Relaxed surfaces of MoCd7Sn16Mg8As32 (P-4)

Miller indices refer to the conventional cell with roughly a = 12.2 Å, c = 11.9 Å. A slab's termination, or an adsorbate's site, needn't be the most stable one. Unless it was free, the lattice is the bulk crystal's, which may come from another functional.

A (110) slab (64 As, 14 Cd, 16 Mg, 2 Mo and 32 Sn atoms), relaxed in r2SCAN+rVV10 with the first 64 atoms held:
128
Lattice="11.9643 0 0 0 17.1678 0 0 0 29.6903" pbc="T T F"
Cd 0 0 11.617
Sn 5.982 0 11.617
As 7.505 2.117 11.613
As 1.498 2.199 11.636
Cd 5.983 4.274 11.613
Sn 11.931 4.327 11.602
As 7.476 6.45 11.634
As 1.396 6.586 11.602
Mo 0 8.584 11.617
Sn 5.982 8.584 11.617
As 1.396 10.582 11.633
As 7.476 10.718 11.6
Sn 11.931 12.84 11.633
Cd 5.983 12.893 11.621
As 1.498 14.969 11.599
As 7.505 15.051 11.621
As 10.569 8.568 13.615
As 4.459 0.004 13.734
Mg 9.006 6.434 13.725
Sn 3.01 6.45 13.74
As 10.419 12.871 13.75
Sn 8.986 2.133 13.767
Mg 2.998 2.156 13.763
As 4.49 4.283 13.789
As 10.456 4.285 13.755
As 4.489 8.601 13.751
Mg 2.959 10.691 13.768
Sn 8.955 10.707 13.751
As 4.435 12.851 13.764
Sn 2.978 15.018 13.75
Mg 8.966 15.022 13.774
As 10.466 17.15 13.816
Sn 0.034 0.015 15.945
Cd 5.981 0.004 15.892
As 1.546 2.132 15.915
As 7.53 2.146 15.934
Cd 0.025 4.292 15.909
Sn 6.022 4.292 15.909
As 7.53 6.437 15.884
As 1.546 6.451 15.904
Sn 0.034 8.568 15.874
Cd 5.981 8.58 15.927
As 1.508 10.721 15.916
As 7.475 10.755 15.918
Sn 5.942 12.876 15.909
Cd 11.94 12.876 15.909
As 1.508 15.03 15.903
As 7.475 14.996 15.9
As 4.49 4.301 18.03
As 10.466 8.602 18.002
Mg 8.966 10.729 18.045
Sn 3.01 2.134 18.078
Mg 9.006 2.15 18.094
As 10.456 4.299 18.064
Mg 2.998 6.428 18.056
Sn 8.986 6.451 18.052
As 4.459 8.58 18.085
Sn 2.978 10.734 18.069
As 4.435 12.901 18.055
As 10.419 12.881 18.069
Sn 8.955 15.045 18.068
Mg 2.959 15.06 18.051
As 4.489 17.151 18.067
As 10.569 0.015 18.204
As 1.688 6.545 6.923
As 7.613 2.272 6.98
As 7.759 10.82 7.007
As 1.694 15.13 6.959
As 1.672 2.132 7.199
As 7.652 6.422 7.187
As 1.722 10.72 7.188
As 7.657 15.012 7.199
Cd 6.398 0.123 7.794
Sn 6.349 4.263 7.831
Cd 0.439 4.43 7.793
Sn 0.431 8.539 7.796
Cd 6.45 8.718 7.794
Sn 6.457 12.79 7.848
Cd 0.465 12.992 7.797
Sn 0.421 17.101 7.814
Mg 8.835 2.203 9.32
Mg 2.832 6.549 9.304
Mg 2.878 15.072 9.329
Mg 8.915 10.747 9.39
As 4.429 12.952 9.438
Sn 8.988 15.044 9.449
As 10.397 0.088 9.456
Sn 2.978 2.176 9.462
As 10.408 4.279 9.486
As 4.361 4.406 9.492
Sn 8.955 6.458 9.467
As 4.472 8.566 9.489
Sn 3.004 10.738 9.469
As 10.436 12.864 9.493
As 4.433 17.166 9.516
As 10.517 8.626 9.671
As 1.314 2.082 20.13
Mo 0.054 0.023 20.231
Sn 6.006 0.1 20.227
As 7.543 2.199 20.229
As 1.429 6.421 20.166
As 7.49 6.417 20.201
Sn 6 8.565 20.223
As 1.509 10.729 20.221
As 7.446 10.766 20.198
Sn 11.949 12.86 20.199
As 7.413 15.04 20.177
As 1.378 15.124 20.218
Cd 5.88 4.255 20.317
Sn 11.782 4.329 20.33
Cd 11.838 8.602 20.326
Cd 5.832 12.903 20.341
Sn 3.396 6.264 21.844
Mg 9.42 14.861 21.762
As 10.401 0.13 21.853
Mg 3.299 2.057 21.904
Sn 9.417 10.565 21.871
Sn 3.46 14.868 21.92
Mg 9.375 6.479 22.002
Mg 3.425 10.737 21.973
As 4.677 8.449 22.476
As 10.712 12.738 22.503
As 4.694 17.092 22.492
Sn 8.741 2.242 22.641
As 10.566 4.21 22.576
As 4.55 4.2 22.664
As 10.668 8.592 22.749
As 4.699 12.852 22.771

A (110) slab (64 As, 14 Cd, 16 Mg, 2 Mo and 32 Sn atoms), relaxed in r2SCAN+rVV10 with the first 79 atoms held:
128
Lattice="11.9643 0 0 0 17.1678 0 0 0 31.8302" pbc="T T F"
As 4.459 0.004 11.606
Sn 8.986 2.133 11.639
Mg 2.998 2.156 11.634
As 10.456 4.285 11.627
Mg 9.006 6.434 11.596
Sn 3.01 6.45 11.612
As 4.489 8.601 11.623
Mg 2.959 10.691 11.639
Sn 8.955 10.707 11.623
As 4.435 12.851 11.635
As 10.419 12.871 11.621
Sn 2.978 15.018 11.622
Mg 8.966 15.022 11.645
As 4.49 4.283 11.66
As 10.466 17.15 11.688
Sn 0.034 8.568 13.746
Sn 0.034 0.015 13.816
Cd 5.981 0.004 13.763
As 1.546 2.132 13.786
As 7.53 2.146 13.806
Cd 0.025 4.292 13.781
Sn 6.022 4.292 13.781
As 7.53 6.437 13.756
As 1.546 6.451 13.776
Cd 5.981 8.58 13.798
As 1.508 10.721 13.788
As 7.475 10.755 13.79
Sn 5.942 12.876 13.781
Cd 11.94 12.876 13.781
As 1.508 15.03 13.774
As 7.475 14.996 13.772
Sn 3.01 2.134 15.95
As 4.49 4.301 15.902
As 10.456 4.299 15.935
Mg 2.998 6.428 15.928
Sn 8.986 6.451 15.923
As 10.466 8.602 15.874
Sn 2.978 10.734 15.94
Mg 8.966 10.729 15.917
As 4.435 12.901 15.926
As 10.419 12.881 15.94
Sn 8.955 15.045 15.939
Mg 2.959 15.06 15.923
As 4.489 17.151 15.939
Mg 9.006 2.15 15.965
As 4.459 8.58 15.956
As 10.569 0.015 16.075
Mo 0 0 18.073
Sn 5.982 0 18.073
As 1.396 1.998 18.088
As 7.476 2.134 18.056
Cd 5.983 4.309 18.077
Sn 11.931 4.256 18.088
As 1.498 6.385 18.055
As 7.505 6.467 18.077
Cd 0 8.584 18.073
Sn 5.982 8.584 18.073
As 7.505 10.7 18.069
As 1.498 10.783 18.091
Cd 5.983 12.858 18.069
Sn 11.931 12.911 18.057
As 7.476 15.034 18.09
As 1.396 15.17 18.057
As 10.569 17.152 20.071
As 4.489 0.017 20.207
Mg 2.959 2.107 20.223
Sn 8.955 2.123 20.207
As 4.435 4.267 20.219
As 10.419 4.287 20.205
Sn 2.978 6.434 20.206
Mg 8.966 6.439 20.229
As 4.459 8.588 20.189
Mg 2.998 10.74 20.218
Sn 8.986 10.717 20.223
As 4.49 12.867 20.244
As 10.456 12.869 20.21
Sn 3.01 15.034 20.196
Mg 9.006 15.018 20.18
As 10.466 8.566 20.272
As 10.835 0.03 7.07
As 10.732 4.275 7.245
As 10.74 13.086 7.2
As 10.563 8.592 7.655
Mg 9.441 2.031 7.853
Sn 9.479 15.277 7.883
Mg 9.464 11.026 8.033
Sn 9.397 6.257 8.091
Sn 5.567 0.043 9.137
Sn 5.568 8.672 9.145
As 1.817 2.159 9.281
As 1.765 14.967 9.326
Cd 0.193 0.033 9.489
As 7.467 1.967 9.498
Sn 0.068 3.991 9.535
As 7.349 6.62 9.531
Mo 0.036 8.572 9.505
As 7.42 10.624 9.497
Sn 0.005 13.068 9.504
As 7.469 15.272 9.504
As 1.181 10.583 9.644
As 1.197 6.505 9.702
Cd 6.405 4.253 9.883
Cd 6.415 12.982 9.91
As 10.535 8.565 11.531
Cd 0.406 4.252 21.982
Cd 0.439 12.803 21.976
Sn 6.141 4.309 22.278
Sn 6.214 12.986 22.316
As 1.513 15.126 22.344
Cd 6.124 -0.002 22.428
As 1.486 1.956 22.379
As 7.599 6.439 22.424
As 1.523 6.541 22.387
Cd 6.082 8.634 22.415
As 1.523 10.525 22.381
As 7.74 2.174 22.496
As 7.705 10.807 22.473
As 7.75 15.072 22.456
Sn 11.695 17.103 22.606
Sn 11.684 8.532 22.662
Sn 3.564 1.985 23.939
Mg 3.607 6.478 23.947
Sn 3.59 10.608 23.95
Mg 3.573 15.05 23.943
As 4.791 4.184 24.533
As 4.806 12.82 24.541
As 4.808 0.004 24.795
As 4.822 8.615 24.814

A (110) slab (64 As, 14 Cd, 16 Mg, 2 Mo and 32 Sn atoms), relaxed in r2SCAN+rVV10 with the first 79 atoms held:
128
Lattice="11.9643 0 0 0 17.1678 0 0 0 31.8302" pbc="T T F"
As 4.459 0.004 11.606
Sn 8.986 2.133 11.639
Mg 2.998 2.156 11.634
As 10.456 4.285 11.627
Mg 9.006 6.434 11.596
Sn 3.01 6.45 11.612
As 4.489 8.601 11.623
Mg 2.959 10.691 11.639
Sn 8.955 10.707 11.623
As 4.435 12.851 11.635
As 10.419 12.871 11.621
Sn 2.978 15.018 11.622
Mg 8.966 15.022 11.645
As 4.49 4.283 11.66
As 10.466 17.15 11.688
Sn 0.034 8.568 13.746
Sn 0.034 0.015 13.816
Cd 5.981 0.004 13.763
As 1.546 2.132 13.786
As 7.53 2.146 13.806
Cd 0.025 4.292 13.781
Sn 6.022 4.292 13.781
As 7.53 6.437 13.756
As 1.546 6.451 13.776
Cd 5.981 8.58 13.798
As 1.508 10.721 13.788
As 7.475 10.755 13.79
Sn 5.942 12.876 13.781
Cd 11.94 12.876 13.781
As 1.508 15.03 13.774
As 7.475 14.996 13.772
Sn 3.01 2.134 15.95
As 4.49 4.301 15.902
As 10.456 4.299 15.935
Mg 2.998 6.428 15.928
Sn 8.986 6.451 15.923
As 10.466 8.602 15.874
Sn 2.978 10.734 15.94
Mg 8.966 10.729 15.917
As 4.435 12.901 15.926
As 10.419 12.881 15.94
Sn 8.955 15.045 15.939
Mg 2.959 15.06 15.923
As 4.489 17.151 15.939
Mg 9.006 2.15 15.965
As 4.459 8.58 15.956
As 10.569 0.015 16.075
Mo 0 0 18.073
Sn 5.982 0 18.073
As 1.396 1.998 18.088
As 7.476 2.134 18.056
Cd 5.983 4.309 18.077
Sn 11.931 4.256 18.088
As 1.498 6.385 18.055
As 7.505 6.467 18.077
Cd 0 8.584 18.073
Sn 5.982 8.584 18.073
As 7.505 10.7 18.069
As 1.498 10.783 18.091
Cd 5.983 12.858 18.069
Sn 11.931 12.911 18.057
As 7.476 15.034 18.09
As 1.396 15.17 18.057
As 10.569 17.152 20.071
As 4.489 0.017 20.207
Mg 2.959 2.107 20.223
Sn 8.955 2.123 20.207
As 4.435 4.267 20.219
As 10.419 4.287 20.205
Sn 2.978 6.434 20.206
Mg 8.966 6.439 20.229
As 4.459 8.588 20.189
Mg 2.998 10.74 20.218
Sn 8.986 10.717 20.223
As 4.49 12.867 20.244
As 10.456 12.869 20.21
Sn 3.01 15.034 20.196
Mg 9.006 15.018 20.18
As 10.466 8.566 20.272
As 10.834 0.03 7.074
As 10.736 4.28 7.244
As 10.742 13.089 7.199
As 10.568 8.596 7.659
Mg 9.446 2.037 7.855
Sn 9.476 15.278 7.883
Mg 9.463 11.026 8.025
Sn 9.396 6.265 8.079
Sn 5.569 0.047 9.138
Sn 5.57 8.673 9.144
As 1.817 2.159 9.279
As 1.766 14.966 9.325
Cd 0.196 0.032 9.492
As 7.468 1.972 9.497
Sn 0.069 3.993 9.536
As 7.354 6.626 9.531
Mo 0.041 8.572 9.509
As 7.422 10.626 9.495
Sn 0.006 13.067 9.503
As 7.467 15.275 9.505
As 1.18 10.587 9.649
As 1.199 6.501 9.701
Cd 6.405 4.26 9.882
Cd 6.413 12.982 9.908
As 10.535 8.565 11.532
Cd 0.402 4.254 21.98
Cd 0.439 12.811 21.973
Sn 6.132 4.312 22.282
Sn 6.197 12.98 22.32
As 1.512 15.131 22.343
As 1.487 1.963 22.379
As 1.523 6.54 22.39
As 7.55 6.47 22.389
Cd 6.063 8.672 22.429
As 1.532 10.538 22.387
As 7.666 15.114 22.395
Cd 6.082 0.063 22.466
As 7.732 2.196 22.496
As 7.697 10.822 22.47
Sn 11.702 8.544 22.649
Sn 11.695 17.109 22.604
Sn 3.548 2.008 23.96
Mg 3.605 6.489 23.952
Sn 3.591 10.622 23.968
Mg 3.564 15.067 23.952
As 4.786 4.202 24.54
As 4.801 12.838 24.548
As 4.772 0.019 24.83
As 4.809 8.622 24.832

A (101) slab (64 As, 14 Cd, 16 Mg, 2 Mo and 32 Sn atoms), relaxed in r2SCAN+rVV10 with the first 64 atoms held:
128
Lattice="12.1395 0 0 0 17.0444 0 0 0 29.591" pbc="T T F"
As 10.738 8.364 11.463
Mg 3.028 1.976 11.589
Mg 9.111 1.965 11.6
As 4.502 4.122 11.581
As 10.616 4.081 11.555
Sn 9.141 6.223 11.566
Sn 3.021 6.286 11.598
As 4.539 8.398 11.64
Sn 3.01 10.516 11.608
Sn 9.13 10.506 11.618
As 4.577 12.622 11.61
As 10.643 12.633 11.599
Cd 3.044 14.771 11.59
Cd 9.089 14.765 11.592
As 4.57 16.926 11.603
As 10.634 16.905 11.581
As 1.523 1.9 13.704
As 7.638 1.925 13.746
Cd 0 4.058 13.712
Cd 6.07 4.075 13.73
As 1.528 6.216 13.738
As 7.612 6.244 13.697
Mg 0.03 8.331 13.69
Mg 6.077 8.346 13.73
As 1.497 10.466 13.734
As 7.563 10.477 13.724
Sn 0 12.598 13.73
As 1.521 14.712 13.743
Sn 12.132 16.828 13.735
Sn 6.082 16.872 13.734
Sn 6.07 12.626 13.758
As 7.604 14.752 13.78
Sn 2.999 1.88 15.846
Sn 9.098 6.175 15.843
As 10.64 8.281 15.811
As 10.618 12.58 15.845
As 4.551 16.827 15.844
Sn 9.119 1.912 15.91
As 4.528 4.01 15.898
As 10.611 4.052 15.87
Sn 3.042 6.157 15.86
As 4.576 8.273 15.853
Cd 3.05 10.428 15.866
Cd 9.095 10.426 15.872
As 4.535 12.616 15.885
Mg 3.011 14.741 15.862
Mg 9.129 14.698 15.905
As 10.716 16.815 16.013
As 1.402 1.746 17.986
As 7.6 1.922 18.022
Mg 6.062 4.014 18.001
Mg 12.109 3.973 17.985
As 1.5 6.095 17.966
As 7.564 6.137 17.958
Sn 0 8.247 17.962
Sn 6.07 8.275 17.991
As 1.506 10.386 18.006
As 7.569 10.408 18.027
Sn 0.008 12.541 17.96
Sn 6.058 12.54 18.005
As 7.588 14.65 17.989
As 1.424 14.819 17.981
Mo 0 16.797 17.991
Cd 6.07 16.814 18.008
As 10.94 4.095 6.987
As 4.746 8.484 6.966
As 4.807 4.234 7.09
Sn 8.914 10.558 7.12
As 10.64 12.652 7.074
As 4.612 12.655 7.191
As 4.718 16.84 7.208
As 10.786 16.864 7.184
Cd 3.478 2.102 7.73
Mg 3.466 6.354 7.709
Cd 9.491 2.062 7.77
Mg 9.53 6.057 7.799
As 10.649 8.472 7.757
Sn 3.413 10.423 7.783
Sn 9.498 14.735 7.886
Sn 3.379 14.768 7.966
Sn 12.01 4.072 9.308
Mg 11.943 12.549 9.333
Sn 5.97 4.17 9.38
Cd 5.989 8.476 9.38
Mg 6.076 12.531 9.448
Sn 12.136 16.958 9.426
As 1.518 2.026 9.478
As 7.548 2.056 9.52
As 1.41 6.313 9.459
As 7.544 6.277 9.457
Mo 0.039 8.354 9.473
As 1.366 10.411 9.499
As 7.687 10.514 9.468
As 1.364 14.7 9.518
As 7.484 14.741 9.482
Sn 6.088 16.96 9.452
As 10.763 16.679 19.966
As 4.478 3.982 20.059
As 10.548 3.998 20.068
As 4.509 8.294 20.103
As 10.586 8.281 20.075
As 4.5 12.519 20.12
As 10.608 12.468 20.084
Sn 3.009 1.795 20.167
Sn 9.131 1.767 20.167
Cd 2.967 6.145 20.216
Cd 9.014 6.153 20.207
Mg 2.929 10.42 20.242
Mg 9.005 10.405 20.25
Sn 9.072 14.593 20.175
Sn 2.955 14.659 20.241
As 4.548 16.75 20.176
Sn 0.346 3.979 21.723
Sn 6.401 3.961 21.764
Sn 0.417 8.298 21.753
Sn 6.49 8.311 21.772
Cd 0.484 12.483 21.809
Cd 6.58 12.538 21.798
Mg 0.466 16.66 21.85
Mg 6.52 16.699 21.864
As 1.683 1.901 22.439
As 7.781 1.911 22.435
As 1.551 6.093 22.55
As 7.627 6.105 22.539
As 1.833 14.6 22.543
As 7.962 14.659 22.487
As 1.705 10.255 22.593
As 7.764 10.292 22.591

A (111) slab (64 As, 14 Cd, 16 Mg, 2 Mo and 32 Sn atoms), relaxed in r2SCAN+rVV10 with the first 64 atoms held:
128
Lattice="17.0444 0 0 8.3984 14.8317 0 0 0 25.9824" pbc="T T F"
Cd 2.279 1.324 10.781
Sn 6.539 1.342 10.825
Mg 15.079 1.338 10.8
Sn 10.821 1.381 10.789
Mg 4.425 5.019 10.773
Mo 8.646 5.04 10.796
Sn 12.902 5.064 10.775
Sn 17.196 5.056 10.772
Sn 6.518 8.727 10.763
Mg 10.701 8.727 10.783
Cd 15.014 8.757 10.809
Sn 19.285 8.754 10.799
Sn 12.817 12.44 10.819
Sn 8.57 12.463 10.806
Mg 17.097 12.462 10.8
Cd 21.367 12.456 10.796
As 12.964 2.595 11.627
As 8.68 2.748 11.622
As 6.652 6.19 11.597
As 10.624 6.211 11.605
As 19.348 6.282 11.637
As 14.965 13.682 11.649
As 4.412 2.592 11.678
As 17.184 2.595 11.658
As 15.057 6.264 11.673
As 21.432 9.949 11.684
As 8.616 9.998 11.653
As 12.827 9.962 11.677
As 17.17 10.013 11.675
As 10.691 13.684 11.718
As 19.199 13.737 11.654
As 23.517 13.73 11.709
Sn 4.447 2.592 14.283
Mg 8.713 2.64 14.267
Cd 12.986 2.602 14.268
Sn 17.261 2.584 14.282
Sn 6.528 6.275 14.275
Sn 10.758 6.289 14.274
Mg 15.068 6.301 14.27
Cd 19.318 6.314 14.28
Cd 8.629 9.998 14.297
Sn 12.903 9.99 14.287
Sn 17.168 10.008 14.283
Mg 21.429 9.996 14.286
Mg 10.744 13.71 14.333
Cd 15.017 13.702 14.287
Sn 19.268 13.721 14.265
Sn 23.531 13.699 14.331
As 4.465 0.132 15.139
As 8.763 0.169 15.125
As 6.578 3.815 15.146
As 15.144 3.854 15.136
As 12.922 7.512 15.11
As 19.305 11.249 15.115
As 12.992 0.112 15.156
As 2.332 3.83 15.167
As 10.829 3.838 15.167
As 8.646 7.508 15.18
As 4.422 7.556 15.177
As 17.163 7.555 15.168
As 6.476 11.243 15.188
As 15.035 11.215 15.174
As 10.793 11.252 15.154
As 0.229 0.116 15.333
Sn 12.742 7.447 6.781
Sn 19.332 11.11 6.802
Sn 12.934 0.022 6.929
Sn 0.12 0.067 6.876
Sn 2.215 3.727 6.864
Sn 6.485 3.804 7.017
Sn 8.607 7.397 7.021
Cd 8.642 0.024 7.936
Mg 4.26 0.181 7.902
Cd 15.031 3.554 7.925
Cd 4.342 7.282 7.915
Mg 17.119 7.493 7.872
Cd 10.547 10.938 7.915
Sn 15.01 11.13 7.91
Mg 23.361 11.245 7.903
Mg 10.74 3.819 8.004
As 2.064 1.381 8.141
As 14.82 8.625 8.084
As 6.546 8.685 8.146
As 15.045 1.008 8.22
As 10.89 1.282 8.164
As 6.483 1.402 8.211
As 4.322 4.741 8.21
As 17.224 4.963 8.157
As 12.924 5.121 8.151
As 10.733 8.425 8.228
As 19.271 8.807 8.186
As 17.248 12.283 8.158
As 12.765 12.412 8.163
As 8.526 12.525 8.194
As 21.162 12.486 8.158
As 8.479 5.034 8.428
As 17.124 13.794 17.334
As 4.239 6.264 17.357
As 8.671 6.248 17.483
As 14.97 9.916 17.474
Sn 10.872 4.608 17.641
Cd 6.442 4.663 17.636
Mg 19.01 4.714 17.62
Sn 4.344 0.66 17.725
Sn 15.126 4.4 17.708
Cd 12.679 8.132 17.731
Sn 17.101 8.167 17.675
Cd 19.434 12.016 17.678
Mg 12.717 0.547 17.802
Mo 17.191 0.54 17.791
Sn 10.977 11.639 17.807
Sn 23.251 11.88 17.812
Mg 14.875 12.49 17.825
As 2.002 1.944 18.123
Sn 8.475 1.376 18.201
As 15.21 1.708 18.231
As 8.633 13.051 18.306
Sn 21.257 8.646 18.356
Mg 8.764 8.667 18.4
As 13.026 5.613 18.744
As 6.166 2.288 18.914
As 10.741 2.288 18.873
As 16.995 5.814 18.914
As 18.957 9.617 18.904
As 21.356 13.11 19.032
As 12.702 13.237 19.003
As 6.431 9.639 19.143
As 11.027 9.52 19.238
